Relaxed structures: amorphous SiO2/HfO2 with an oxide layer of 50% Ag and 50% Nd

Each slab has the added oxide between SiO2 below and HfO2 above. Learned potentials melted, quenched and relaxed it. DFT then relaxed only its middle, for up to 12 steps.

A slab (Ag4Hf24Nd4O104Si24), relaxed in r2SCAN:
160
Lattice="10.5 0 0 0 10.5 0 0 0 29" pbc="T T F"
O 0.8 4.905 5.313
O 2.121 7.28 5.297
O 3.674 9.359 5.602
O 4.831 1.484 5.707
O 0.813 2.128 5.659
O 10.127 7.461 5.668
O 3.021 3.514 5.774
Si 0.868 6.426 5.881
O 6.137 9.443 5.938
Si 1.425 3.586 6.062
O 0.05 10.174 6.071
Si 4.831 10.38 6.181
Si 3.241 7.932 6.269
O 5.405 4.219 6.447
Si 4.372 2.923 6.462
O 4.287 6.705 6.454
Si 9.913 8.779 6.622
O 6.742 6.724 6.69
Si 0.687 0.964 6.808
Si 6.857 8.357 6.934
O 8.355 8.876 6.852
Si 5.452 5.758 7.06
O 1.055 6.288 7.5
O 2.126 0.716 7.551
O 1.073 3.748 7.637
O 2.691 8.242 7.787
O 4.603 10.493 7.773
O 10.264 1.556 8.032
O 4.023 2.496 8.005
O 0.096 8.623 8.084
Si 3.498 0.993 8.403
Si 1.317 7.613 8.389
O 6.269 8.581 8.419
O 5.309 5.519 8.667
Si 0.381 2.865 8.791
O 9.643 3.586 9.537
O 1.542 2.53 9.806
O 1.2 7.167 9.899
O 3.448 0.921 10.031
Si 6.47 8.455 10.045
O 3.4 5.941 10.213
Si 4.971 5.862 10.198
O 7.992 7.967 10.408
O 5.514 7.295 10.599
Ag 5.813 2.331 10.718
Si 2.027 1.342 10.802
O 1.063 0.113 10.898
Ag 9.474 0.437 10.868
Si 9.323 4.131 11.021
O 9.473 5.748 10.962
Si 2.04 6.291 10.95
O 5.988 9.679 10.983
O 1.538 4.816 11.326
O 5.521 4.841 11.348
O 7.569 1.089 11.431
O 7.802 3.889 11.478
Si 8.723 7.062 11.551
O 10.225 3.325 12.118
Si 6.648 0.048 12.231
O 2.205 2.271 12.178
O 2.067 7.241 12.225
O 9.883 7.995 12.173
Si 1.305 3.633 12.39
Si 6.822 4.801 12.406
O 7.516 6.354 12.521
Si 0.821 7.997 12.997
O 5.599 0.832 13.219
O 7.428 9.462 13.239
Ag 0.138 0.678 13.364
O 1.415 9.385 13.463
Ag 3.576 9.979 13.476
O 6.496 4.218 13.841
O 1.514 4.186 13.873
O 0.46 6.773 14.088
O 8.563 1.162 14.238
Si 8.319 10.073 14.545
Si 1.499 5.585 14.707
O 2.96 6.196 14.8
O 9.485 9.027 14.809
Nd 6.392 7.309 14.854
Nd 6.552 1.923 15.104
O 4.605 8.698 15.073
O 7.338 10.171 15.825
O 8.238 6.608 15.862
O 0.723 5.431 16.088
Hf 10.079 7.49 16.071
Hf 3.345 7.662 16.166
O 1.411 8.347 16.194
O 5.147 6.41 16.573
O 6.221 1.234 17.547
O 9.595 1.076 17.627
O 6.112 3.899 17.637
O 9.515 8.898 17.63
Nd 1.098 10.349 17.633
O 3.081 1.11 17.702
Nd 8.139 5.105 17.685
O 2.821 3.875 17.843
O 2.755 6.394 17.806
O 3.292 8.957 17.82
O 9.987 3.787 17.888
O 10.056 6.483 17.884
O 6.258 9.107 17.95
Hf 7.985 10.386 17.996
Hf 4.46 5.098 18.057
Hf 1.092 5.1 18.233
Hf 4.655 10.483 18.288
Hf 2.803 2.448 19.34
Hf 9.772 2.397 19.309
Hf 6.326 2.616 19.331
O 7.913 6.697 19.274
O 1.062 1.397 19.414
O 4.719 6.625 19.394
Hf 2.803 7.741 19.44
Hf 9.809 7.792 19.405
O 7.933 1.314 19.488
Hf 6.324 7.86 19.488
O 4.645 1.39 19.709
O 1.12 6.562 19.735
O 1.083 9.074 19.655
O 8.018 3.829 19.779
O 4.602 3.939 19.802
O 8.139 9.191 19.828
O 1.147 3.865 19.865
O 4.559 9.18 19.933
O 2.835 2.754 21.491
O 6.333 2.756 21.493
O 9.834 2.751 21.495
O 2.835 8.002 21.507
O 6.333 8.004 21.507
O 9.834 8 21.506
O 2.835 0.029 21.695
O 6.338 0.029 21.697
O 9.835 0.023 21.7
O 2.834 5.281 21.692
O 6.34 5.281 21.697
O 9.837 5.279 21.693
Hf 1.085 4.166 21.977
Hf 4.586 4.169 21.977
Hf 8.087 4.166 21.98
Hf 1.087 9.414 21.991
Hf 4.585 9.416 21.991
Hf 8.084 9.414 21.993
Hf 2.836 1.505 23.076
Hf 6.336 1.504 23.078
Hf 9.836 1.5 23.079
Hf 2.836 6.747 23.086
Hf 6.337 6.75 23.088
Hf 9.837 6.747 23.086
O 1.088 2.795 23.448
O 4.582 2.797 23.448
O 8.082 2.793 23.45
O 1.086 0.356 23.509
O 4.586 0.357 23.507
O 8.086 0.355 23.512
O 1.085 5.601 23.508
O 4.585 5.602 23.506
O 8.091 5.6 23.511
O 1.086 8.042 23.462
O 4.584 8.042 23.462
O 8.081 8.041 23.464

A slab (Ag4Hf24Nd4O104Si24), relaxed in r2SCAN:
160
Lattice="10.5 0 0 0 10.5 0 0 0 29" pbc="T T F"
O 0.289 7.352 5.402
O 8.168 8.371 5.401
O 5.524 9.154 5.532
O 7.539 0.433 5.561
O 8.546 5.795 5.61
O 2.95 8.216 5.607
O 7.878 3.098 5.936
Si 9.219 7.242 5.935
Si 7.068 9.426 6.002
O 3.415 0.221 6.263
O 9.895 1.526 6.329
O 10.325 4.081 6.307
Si 1.636 7.568 6.329
Si 4.06 9.236 6.262
Si 8.265 1.59 6.438
Si 8.732 4.411 6.429
O 1.94 2.366 6.456
Si 0.412 2.685 6.872
O 2.099 6.208 7.101
Si 2.875 1.327 7.307
O 1.203 8.597 7.518
O 9.375 7.399 7.553
O 7.112 9.356 7.634
O 4.313 8.902 7.813
O 7.849 1.303 8.016
O 4.19 2.051 7.952
O 8.316 4.594 7.973
Si 10.303 8.498 8.316
O 9.588 9.929 8.266
O 1.874 0.763 8.497
O 0.317 2.795 8.501
O 5.764 4.244 8.502
O 3.12 4.274 8.527
Si 2.657 5.803 8.576
Si 8.041 10.284 8.602
Si 4.426 3.384 8.855
O 3.954 6.67 9.032
Si 7.262 4.322 9.162
Si 4.482 8.178 9.223
Si 1.037 1.752 9.527
O 1.431 5.912 9.644
O 5.98 7.984 9.792
O 0.031 8.12 9.858
O 7.591 10.02 10.108
O 7.947 5.38 10.22
O 3.734 9.146 10.302
O 4.522 3.017 10.435
O 7.334 3.16 10.377
O 10.436 1.088 10.491
O 2.051 2.461 10.574
Si 0.726 6.924 10.694
Si 6.839 8.812 10.878
Si 8.221 4.184 11.384
Si 3.402 2.419 11.458
O 10.075 6.306 11.646
O 1.89 7.481 11.637
O 7.82 7.834 11.653
Si 4.147 9.795 11.723
O 3.844 0.874 11.811
O 9.42 3.177 11.834
O 5.769 9.523 11.923
Si 9.911 1.58 11.983
O 8.782 0.491 12.388
Si 8.678 6.694 12.44
O 7.994 5.214 12.644
Ag 6.894 1.593 12.722
O 3.308 3.285 12.812
O 3.393 9.057 12.946
O 0.509 1.468 13.161
Si 2.403 7.748 13.152
O 3.29 6.484 13.629
O 9.015 7.378 13.843
O 1.183 8.058 14.137
O 6.646 3.249 14.181
Ag 6.523 9.673 14.248
Nd 9.821 9.807 14.158
Hf 3.221 4.644 14.284
Ag 2.842 0.2 14.683
Ag 5.302 1.762 15.025
O 8.797 1.921 15.014
O 1.427 4.573 15.109
Si 7.786 3.159 15.325
Nd 0.414 2.359 15.39
Nd 10.39 6.455 15.401
O 0.925 0.124 15.635
O 4.532 4.325 15.63
O 8.731 4.513 15.614
O 4.812 10.275 15.562
O 8.163 9.508 15.651
O 7.155 3.002 16.867
O 10.214 8.407 17.094
O 2.921 8.805 17.228
O 2.943 5.747 17.482
Hf 4.601 9.998 17.501
O 6.593 0.299 17.642
O 9.954 0.599 17.621
O 2.955 0.743 17.558
O 2.885 3.304 17.6
O 10.249 3.258 17.551
Hf 4.618 4.57 17.621
O 6.576 5.557 17.581
O 10.108 5.779 17.582
Hf 8.403 9.815 17.562
Hf 1.25 9.87 17.646
Hf 8.373 4.469 17.778
Hf 1.338 4.51 18.115
O 5.309 8.29 18.42
O 8.187 8.208 18.791
O 5.019 2.996 18.863
Hf 10.05 7.247 19.036
Nd 3.106 7.385 19.006
Hf 6.621 1.73 19.072
Hf 3.055 1.946 19.124
Hf 6.564 6.901 19.103
Hf 10.06 1.906 19.17
O 8.248 3.036 19.221
O 1.056 8.518 19.229
O 4.742 0.523 19.511
O 1.296 0.597 19.488
O 4.851 5.753 19.526
O 8.353 5.752 19.53
O 8.331 0.504 19.583
O 1.3 3.116 19.562
O 1.19 5.858 19.592
O 3.043 1.684 21.231
O 6.539 1.68 21.23
O 10.042 1.678 21.23
O 3.035 6.932 21.226
O 6.542 6.929 21.228
O 10.044 6.929 21.228
O 3.041 4.405 21.421
O 6.542 4.404 21.421
O 10.042 4.401 21.417
O 3.042 9.657 21.422
O 6.541 9.653 21.42
O 10.042 9.653 21.419
Hf 1.292 0.273 21.713
Hf 4.792 0.274 21.714
Hf 8.292 0.271 21.712
Hf 1.29 5.523 21.71
Hf 4.791 5.521 21.709
Hf 8.293 5.52 21.71
Hf 3.041 2.938 22.814
Hf 6.541 2.936 22.813
Hf 10.042 2.937 22.812
Hf 3.04 8.186 22.81
Hf 6.541 8.186 22.809
Hf 10.042 8.185 22.811
O 1.292 1.646 23.185
O 4.792 1.646 23.186
O 8.291 1.645 23.182
O 1.289 4.087 23.239
O 4.791 4.088 23.239
O 8.293 4.087 23.24
O 1.291 6.894 23.184
O 4.787 6.896 23.177
O 8.293 6.895 23.18
O 1.29 9.337 23.24
O 4.792 9.336 23.239
O 8.291 9.336 23.239

A slab (Ag4Hf24Nd4O104Si24), relaxed in r2SCAN:
160
Lattice="10.5 0 0 0 10.5 0 0 0 29" pbc="T T F"
O 8.62 4.161 5.31
O 5.714 4.137 5.502
O 0.747 5.16 5.468
O 2.702 7.331 5.595
O 5.277 7.773 5.782
O 3.892 2.138 5.93
O 7.341 6.293 5.919
Si 7.195 4.681 5.98
Si 10.064 4.243 6.129
O 3.81 9.864 6.107
O 3.202 4.806 6.218
Si 2.022 5.938 6.184
Si 3.845 8.242 6.349
Si 4.367 3.67 6.352
O 0.061 2.708 6.478
Si 6.628 7.547 6.635
O 7.486 8.92 6.568
O 9.301 0.423 6.748
Si 3.911 0.792 6.888
Si 8.727 9.537 7.399
O 7.202 4.192 7.518
O 9.757 8.275 7.481
Si 9.943 1.676 7.603
O 9.688 4.899 7.581
O 1.394 6.51 7.567
O 2.667 0.768 7.898
O 5.21 1.019 7.884
O 4.679 3.568 7.942
O 3.847 7.892 7.953
O 6.277 7.185 8.202
Si 0.535 7.675 8.288
Si 8.517 4.153 8.438
O 1.433 8.998 8.531
O 8.979 2.593 8.554
O 0.371 0.977 8.734
O 8.257 10.079 8.849
Si 1.675 0.043 8.935
Si 5.148 2.332 8.87
Si 4.896 7.31 9.06
Ag 1.727 3.077 9.267
O 4.296 5.984 9.714
O 6.344 3.026 9.768
O 8.585 5.018 9.761
O 0.277 7.218 9.849
O 4.083 1.857 9.989
O 4.972 8.526 10.093
O 7.703 7.578 10.152
Si 8.071 9.202 10.247
O 2.229 0.165 10.444
O 2.137 4.528 10.717
Si 8.038 6.116 10.807
Si 3.524 5.308 11.003
O 9.511 9.189 10.971
O 6.937 9.904 11.125
Si 3.462 0.96 11.214
Si 6.119 3.726 11.273
Si 10.289 7.795 11.308
O 4.581 4.135 11.486
O 6.876 5.212 11.483
Si 5.521 9.128 11.491
O 9.276 6.555 11.802
O 4.561 10.414 11.835
O 6.575 2.611 12.326
O 3.235 6.216 12.279
O 3.058 1.881 12.42
O 5.737 8.021 12.58
O 0.672 8.185 12.586
Nd 2.049 3.733 13.182
Ag 8.391 3.165 13.265
Nd 5.719 1.218 14.098
Nd 4.494 6.8 14.126
Ag 8.742 6.756 14.066
Si 0.63 8.884 14.105
O 9.961 10.015 14.335
O 2.063 9.484 14.405
O 3.567 4.5 14.591
O 1.407 2.239 14.679
O 9.232 4.425 14.651
O 4.935 9.617 14.663
O 6.603 6.187 14.889
O 7.631 0.435 15.054
O 0.125 7.689 15.104
Ag 6.925 8.548 15.072
O 6.069 3.344 15.417
Si 9.121 0.179 15.582
Hf 7.652 4.665 15.742
O 4.061 1.432 15.769
Hf 3.439 9.862 15.859
O 3.356 7.736 15.97
O 9.874 1.51 16.143
Si 1.002 1.859 16.163
Hf 4.221 3.413 16.152
O 1.654 0.472 16.861
O 8.421 6.284 16.862
O 9.023 9.603 16.892
O 1.53 3.088 17.124
Hf 10.073 7.531 17.066
O 3.935 5.255 17.159
O 0.726 5.97 17.366
Hf 2.512 6.75 17.434
O 8.031 4.005 17.677
O 4.558 9.659 17.66
O 1.309 8.507 17.832
O 4.896 3.144 18.104
O 7.495 1.123 18.736
Hf 8.007 5.854 18.827
O 6.117 6.689 18.769
O 8.871 7.71 18.786
Hf 8.331 9.734 18.892
Hf 1.414 10.36 18.868
O 10.282 1.873 18.984
Hf 4.735 4.972 19.015
Nd 4.798 1.139 19.114
Hf 1.286 3.236 19.121
O 3.53 6.838 19.137
O 2.482 1.585 19.221
Hf 8.513 2.77 19.191
Hf 4.818 8.347 19.192
O 2.941 4.344 19.717
O 9.857 4.417 19.658
O 6.451 9.492 19.71
O 3.153 9.633 19.739
O 10.101 9.901 19.7
O 6.692 4.393 19.751
O 1.281 3.001 21.345
O 4.779 3.007 21.343
O 8.288 3.001 21.345
O 8.292 8.25 21.354
O 1.284 8.25 21.353
O 4.783 8.255 21.351
O 1.28 0.278 21.548
O 4.782 0.28 21.542
O 8.284 0.277 21.547
O 1.282 5.529 21.546
O 4.784 5.533 21.538
O 8.285 5.53 21.542
Hf 3.033 4.418 21.826
Hf 6.533 4.42 21.826
Hf 10.034 4.416 21.831
Hf 3.03 9.667 21.835
Hf 6.532 9.668 21.835
Hf 10.034 9.665 21.839
Hf 1.281 1.756 22.933
Hf 4.781 1.756 22.927
Hf 8.282 1.754 22.931
Hf 1.284 7.002 22.937
Hf 4.785 7.003 22.933
Hf 8.287 7 22.936
O 6.53 3.05 23.297
O 10.031 3.05 23.306
O 3.03 3.051 23.301
O 3.032 8.299 23.309
O 6.535 8.299 23.306
O 10.037 8.297 23.316
O 3.032 0.61 23.357
O 6.53 0.61 23.355
O 10.03 0.608 23.361
O 3.037 5.856 23.355
O 6.534 5.857 23.354
O 10.033 5.855 23.359

A slab (Ag4Hf24Nd4O104Si24), relaxed in r2SCAN:
160
Lattice="10.5 0 0 0 10.5 0 0 0 29" pbc="T T F"
O 6.755 5.609 5.35
O 3.919 6.022 5.34
O 9.316 6.219 5.357
O 10.026 8.776 5.356
O 8.464 3.611 5.524
O 1.366 6.71 5.522
O 8.96 0.891 5.739
Si 8.218 5.173 5.923
Si 10.4 7.28 5.924
O 2.693 2.35 6.037
Si 5.292 5.45 6.023
O 5.055 3.831 6.091
O 0.951 0.298 6.204
Si 9.948 10.167 6.207
Si 8.991 2.382 6.443
Si 2.692 6.386 6.374
O 4.995 1.237 6.731
Si 4.161 2.634 6.708
O 0.071 2.704 6.716
Si 1.38 1.749 6.802
O 3.12 7.67 7.268
O 5.299 9.043 7.342
O 5.401 6.365 7.39
O 2.547 5.173 7.467
O 8.339 5.241 7.542
O 10.437 7.407 7.555
O 9.418 9.768 7.705
O 8.08 2.36 7.797
Si 5.199 0.071 7.857
Si 4.609 7.704 7.925
O 3.86 3.095 8.231
O 1.715 1.569 8.366
O 6.625 0.3 8.565
Si 9.597 8.398 8.555
O 3.906 0.121 8.836
Si 3.162 4.442 8.795
O 8.208 7.57 8.824
Si 8.342 5.941 8.983
Si 7.495 1.56 9.056
Si 2.416 0.428 9.327
O 4.942 7.626 9.516
O 1.888 9.405 9.479
O 4.355 5.182 9.586
O 6.93 5.591 9.701
O 9.563 5.476 9.891
O 8.672 1.03 10.034
O 6.569 2.523 10.002
O 2.2 4.088 10.033
O 10.09 8.764 10.031
Si 5.484 6.19 10.119
O 1.238 6.885 10.407
Si 1.095 8.511 10.586
O 2.331 1.025 10.825
Si 0.008 6.016 11.088
Si 6.103 2.352 11.542
Si 8.759 0.961 11.635
O 4.753 1.49 11.651
Si 2.175 4.379 11.66
O 5.563 6.29 11.727
O 0.558 4.643 11.789
Si 3.203 1.558 12.062
O 1.384 8.902 12.11
O 10.015 1.769 12.226
O 7.279 1.449 12.301
O 5.862 3.728 12.296
O 9.863 6.9 12.252
O 8.845 10.015 12.346
O 2.654 3.019 12.439
O 2.835 5.619 12.396
Ag 9.065 3.736 12.831
Si 6.102 5.239 12.848
O 7.691 5.397 13.115
O 2.951 0.587 13.347
Nd 0.444 0.013 13.431
O 7.264 8.157 13.613
Nd 1.812 6.978 13.911
Hf 7.424 10.091 13.939
Hf 8.893 6.781 14.074
O 5.311 5.558 14.208
O 5.437 10.401 14.262
O 10.475 5.711 14.597
O 10.222 8.512 14.698
O 3.375 8.837 14.68
Si 3.824 10.425 14.66
O 9.074 0.432 14.895
Nd 5.483 7.622 15.084
Ag 9.871 3.775 15.516
Ag 4.114 4.138 15.587
O 2.872 6.076 15.777
O 7.777 6.366 15.825
O 7.403 9.3 15.84
O 3.394 0.824 15.96
Hf 9.583 9.548 16.319
Ag 1.979 2.43 16.466
O 0.415 0.264 17.171
O 0.68 7.446 17.335
O 8.469 3.86 17.363
O 5.95 4.045 17.415
O 0.795 4.18 17.369
Hf 1.861 5.882 17.438
O 5.913 7.548 17.424
O 5.935 0.711 17.474
Hf 7.285 5.66 17.604
O 8.414 0.47 17.839
Hf 6.928 9.484 17.791
Hf 7.24 2.274 18.018
O 8.719 8.482 17.976
O 3.412 2.801 18.402
O 3.404 8.889 18.532
O 3.523 5.831 18.625
Nd 4.02 0.591 18.752
O 8.82 5.869 18.873
Hf 10.144 0.735 19.009
Hf 9.964 4.048 18.963
Hf 4.661 4.102 19.035
Hf 10.138 7.532 19.03
Hf 4.633 7.555 19.064
O 8.741 2.387 19.353
O 0.744 2.334 19.47
O 5.95 2.455 19.525
O 0.789 5.789 19.477
O 6.036 5.81 19.459
O 5.952 9.221 19.524
O 0.416 9.376 19.564
O 10.001 0.582 21.149
O 4.751 0.577 21.152
O 4.754 4.078 21.152
O 10.004 4.083 21.151
O 4.756 7.583 21.155
O 10.008 7.575 21.152
O 2.026 0.577 21.345
O 7.275 0.578 21.348
O 2.029 4.078 21.347
O 7.279 4.079 21.346
O 2.034 7.577 21.346
O 7.282 7.576 21.348
Hf 0.912 2.328 21.633
Hf 6.161 2.329 21.636
Hf 0.914 5.829 21.636
Hf 6.165 5.827 21.636
Hf 0.914 9.326 21.632
Hf 6.162 9.326 21.637
Hf 3.497 0.576 22.734
Hf 8.746 0.578 22.733
Hf 3.497 4.075 22.736
Hf 8.749 4.078 22.735
Hf 3.5 7.576 22.737
Hf 8.751 7.577 22.736
O 4.788 2.327 23.104
O 10.039 2.33 23.102
O 4.792 5.825 23.105
O 10.042 5.827 23.108
O 4.792 9.328 23.11
O 10.041 9.33 23.1
O 2.348 2.325 23.162
O 7.598 2.329 23.163
O 2.35 5.828 23.166
O 7.601 5.827 23.165
O 2.349 9.326 23.161
O 7.6 9.326 23.162

A slab (Ag4Hf24Nd4O104Si24), relaxed in r2SCAN:
160
Lattice="10.5 0 0 0 10.5 0 0 0 29" pbc="T T F"
O 10.09 9.16 5.211
O 9.346 1.275 5.295
O 10.116 6.56 5.28
O 9.196 4.045 5.427
O 2.081 8.043 5.52
Si 0.441 7.893 5.792
O 7.469 5.895 5.961
Si 9.2 10.285 5.987
Si 9.087 5.543 6.072
O 4.703 9.292 6.111
O 7.614 9.796 6.083
Si 9.341 2.633 6.216
O 5.853 1.203 6.277
O 4.55 5.86 6.268
Si 3.198 8.731 6.593
Si 6.062 10.117 6.622
O 5.995 3.833 6.738
Si 6.083 5.442 6.734
O 0.166 2.857 7.118
Si 6.465 2.39 7.22
O 8.076 2.392 7.196
O 2.293 9.936 7.187
O 0.282 7.858 7.434
O 10.027 10.475 7.392
O 1.754 5.787 7.535
Si 3.392 6.002 7.469
O 9.614 5.577 7.649
O 3.493 7.612 7.745
Si 1.002 10.329 8.086
O 6.267 6.156 8.177
Si 0.398 6.431 8.244
O 6.15 9.936 8.239
O 3.85 4.76 8.438
O 1.461 1.271 8.668
O 6.029 2.026 8.738
Si 0.568 2.601 8.66
O 1.494 3.788 9.213
Si 6.418 0.587 9.369
O 1.06 9.389 9.36
O 9.929 2.307 9.74
Si 3.025 4.031 9.671
Si 6.582 6.515 9.747
O 0.021 6.462 9.814
O 8.031 7.317 9.817
O 7.955 0.481 9.856
O 3.672 2.622 10.157
O 5.496 7.51 10.491
Si 8.725 1.734 10.631
O 7.698 2.968 10.582
O 6.502 5.178 10.644
O 5.504 0.655 10.723
Si 9.39 7.264 10.719
O 2.261 7.541 10.717
Si 1.294 8.832 10.818
O 2.963 5.005 10.931
Si 4.575 1.92 11.296
O 10.243 8.543 11.257
Si 6.886 3.915 11.609
Si 2.515 6.306 11.766
O 2.052 9.864 11.807
O 5.539 3.016 11.979
O 8.994 1.25 12.13
O 8.877 6.597 12.108
Si 5.118 7.622 12.088
O 4.733 9.196 12.421
O 3.797 1.136 12.485
O 3.862 6.736 12.574
O 1.247 6.106 12.698
Si 3.351 10.079 12.814
O 7.714 4.202 12.911
O 6.36 7.116 12.985
Nd 7.066 0.247 13.087
Si 7.953 7.314 13.346
O 8.181 8.887 13.334
Ag 0.47 0.926 13.413
Nd 9.905 4.755 13.455
O 0.934 3.084 13.789
Ag 1.11 7.92 14.031
O 2.887 9.803 14.296
O 8.373 6.424 14.612
O 6.487 0.579 15.128
O 0.34 5.165 15.517
Ag 4.154 0.751 15.591
Hf 1.458 3.45 15.644
O 0.086 8.455 15.815
O 7.508 3.159 15.889
Ag 0.148 0.074 16.087
O 3.322 2.858 16.056
Nd 7.068 5.298 16.311
O 0.126 2.265 16.445
Hf 7.123 1.535 16.793
Hf 10.383 6.8 16.761
O 1.875 6.627 17.253
O 5.622 7.183 17.435
O 8.385 7.255 17.42
Nd 3.426 8.324 17.467
O 2.069 10.162 17.458
O 8.243 10.232 17.482
O 5.158 4.691 17.613
O 9.006 4.896 17.601
O 5.348 9.825 17.676
O 1.698 4.006 17.847
O 5.547 1.982 17.973
Hf 3.812 3.261 17.979
Hf 6.986 8.579 18.062
Hf 10.097 3.242 18.191
O 8.372 2.159 18.418
O 0.029 6.836 18.899
Hf 1.807 5.733 19.13
Hf 1.749 0.324 19.247
O 0.212 1.649 19.25
O 3.335 1.684 19.183
Hf 5.301 5.929 19.248
Hf 8.963 0.425 19.289
Hf 5.032 0.467 19.288
Hf 8.655 6.019 19.334
O 3.49 6.938 19.286
O 7.002 7.3 19.631
O 3.589 4.46 19.7
O 7.038 4.726 19.701
O 0.013 9.688 19.727
O 3.512 9.679 19.729
O 7.013 10.028 19.726
O 10.436 4.481 19.785
O 1.764 0.449 21.393
O 5.276 0.443 21.398
O 8.776 0.448 21.395
O 1.759 5.696 21.39
O 5.275 5.693 21.392
O 8.764 5.699 21.393
O 1.765 3.173 21.584
O 5.268 3.167 21.582
O 8.765 3.172 21.586
O 1.77 8.423 21.58
O 5.273 8.42 21.585
O 8.771 8.421 21.59
Hf 0.014 4.291 21.874
Hf 3.516 4.286 21.871
Hf 7.016 4.29 21.876
Hf 0.021 9.543 21.877
Hf 3.521 9.539 21.877
Hf 7.024 9.539 21.879
Hf 1.765 1.706 22.975
Hf 5.269 1.705 22.977
Hf 8.768 1.705 22.976
Hf 1.767 6.956 22.97
Hf 5.27 6.953 22.974
Hf 8.77 6.953 22.978
O 3.518 0.414 23.344
O 7.024 0.415 23.348
O 0.014 5.665 23.346
O 3.517 5.663 23.336
O 7.019 5.663 23.349
O 0.021 0.415 23.351
O 0.015 2.857 23.403
O 3.517 2.855 23.401
O 7.014 2.856 23.405
O 0.023 8.106 23.403
O 3.518 8.103 23.402
O 7.018 8.105 23.407

A slab (Ag4Hf24Nd4O104Si24), relaxed in r2SCAN:
160
Lattice="10.5 0 0 0 10.5 0 0 0 29" pbc="T T F"
O 8.869 8.301 5.31
O 10.175 5.834 5.431
O 0.759 0.532 5.567
O 0.396 3.266 5.612
O 6.502 7.397 5.557
O 6.655 10.052 5.56
O 6.299 2.237 5.696
O 8.28 4 5.711
O 0.887 8.255 5.871
Si 10.03 7.358 5.997
Si 7.415 8.677 5.954
Si 9.808 4.388 6.105
O 5.803 4.938 6.109
Si 6.811 3.659 6.303
Si 0.844 1.93 6.418
Si 6.358 0.833 6.541
Si 0.954 9.727 6.553
Si 6.037 6.415 6.752
O 2.39 1.992 6.981
O 2.43 9.941 7.221
O 4.859 0.7 7.257
O 7.738 0.859 7.439
O 4.779 7.23 7.394
O 10.222 1.77 7.617
O 9.678 7.114 7.561
O 7.6 8.695 7.596
O 10.159 9.803 7.575
Si 3.263 0.778 7.691
O 9.866 4.404 7.72
O 6.827 3.411 7.899
O 7.197 6.24 7.911
Si 9.21 0.554 8.086
Si 8.287 7.394 8.329
O 2.878 5.903 8.461
O 4.265 3.652 8.718
Si 3.914 7.117 8.737
Si 5.841 3.324 9.165
O 1.649 3.789 9.216
Si 0.083 4.282 9.169
O 3.029 0.868 9.297
Si 3.063 4.553 9.354
O 3.182 8.363 9.472
O 8.944 0.109 9.631
O 0.12 5.809 9.758
O 5.059 6.633 9.808
O 5.824 1.901 9.944
O 8.208 7.875 9.865
O 9.83 3.161 10.104
O 6.54 4.337 10.225
O 0.012 8.553 10.277
Si 8.997 9.203 10.488
Si 0.25 7.032 10.805
Si 2.647 0.956 10.856
O 3.461 5.016 10.897
Si 2.876 8.36 11.08
O 1.201 1.589 11.258
Si 4.587 6.173 11.286
O 1.722 7.28 11.446
Si 5.43 1.624 11.517
O 2.527 9.903 11.504
O 3.783 1.8 11.611
Si 10.43 2.638 11.56
Si 6.685 4.319 11.833
O 4.082 7.622 11.921
O 9.772 6.605 12.019
O 8.791 9.459 12.029
O 5.826 0.211 12.064
O 0.339 4.105 12.183
O 5.701 5.554 12.272
O 6.071 2.906 12.384
O 8.183 4.547 12.355
O 9.581 1.864 12.662
Si 9.676 5.13 12.715
Nd 0.138 10.206 13.122
Nd 5.675 9.68 14.09
O 6.593 7.688 14.232
O 9.881 5.378 14.261
Ag 2.253 7.681 14.663
Ag 5.35 3.722 14.76
Ag 1.515 4.995 14.778
Ag 4.839 6.547 14.771
O 0.008 8.553 14.792
Nd 8.605 7.205 15.001
O 3.582 9.571 15.036
O 10.462 0.605 15.086
Nd 8.88 2.281 15.194
O 7.154 0.383 15.346
O 7.337 4.325 15.455
O 3.527 4.804 15.493
O 0.075 3.515 16.063
Hf 0.086 9.696 16.578
O 1.818 8.429 16.85
O 8.624 8.753 16.822
O 5.493 8.832 16.989
Hf 3.527 9.758 17.012
O 5.078 0.796 17.146
O 8.845 6.124 17.131
O 1.778 0.463 17.183
O 8.982 0.793 17.216
O 5.345 6.169 17.199
Hf 7.041 4.919 17.335
Hf 7.058 10.18 17.268
O 1.725 5.663 17.43
Hf 3.697 4.851 17.522
Hf 10.384 4.662 17.608
O 8.449 3.603 17.923
O 5.555 3.707 17.94
O 3.184 3.043 18.225
O 0.039 8.562 18.576
Hf 5.043 1.951 18.718
Hf 1.739 7.36 18.65
Hf 8.81 7.536 18.729
Hf 5.397 7.553 18.711
O 3.546 8.484 18.687
Hf 1.743 1.702 18.751
Hf 9.006 1.928 18.836
O 0.274 3.151 18.84
O 7.122 8.715 18.94
O 7.007 1.065 19.024
O 3.595 6.006 19.211
O 7.084 6.101 19.174
O 0.046 0.684 19.322
O 3.497 0.714 19.282
O 10.453 6.09 19.259
O 1.782 1.969 20.879
O 5.285 1.964 20.878
O 8.79 1.968 20.882
O 1.786 7.22 20.891
O 5.287 7.215 20.887
O 8.793 7.217 20.887
O 1.789 4.692 21.087
O 5.285 4.688 21.076
O 8.79 4.691 21.081
O 1.789 9.939 21.079
O 5.29 9.937 21.073
O 8.794 9.94 21.076
Hf 0.041 0.559 21.365
Hf 3.54 0.554 21.358
Hf 7.041 0.555 21.362
Hf 0.039 5.809 21.375
Hf 3.538 5.806 21.374
Hf 7.038 5.805 21.368
Hf 1.787 3.217 22.469
Hf 5.286 3.217 22.464
Hf 8.788 3.219 22.468
Hf 1.79 8.473 22.474
Hf 5.291 8.471 22.468
Hf 8.792 8.471 22.469
O 0.037 1.926 22.839
O 3.535 1.924 22.829
O 7.037 1.924 22.835
O 0.039 7.179 22.849
O 3.54 7.178 22.845
O 7.043 7.175 22.839
O 0.037 4.368 22.901
O 3.539 4.365 22.901
O 7.034 4.366 22.891
O 0.041 9.622 22.896
O 3.543 9.62 22.892
O 7.041 9.617 22.89
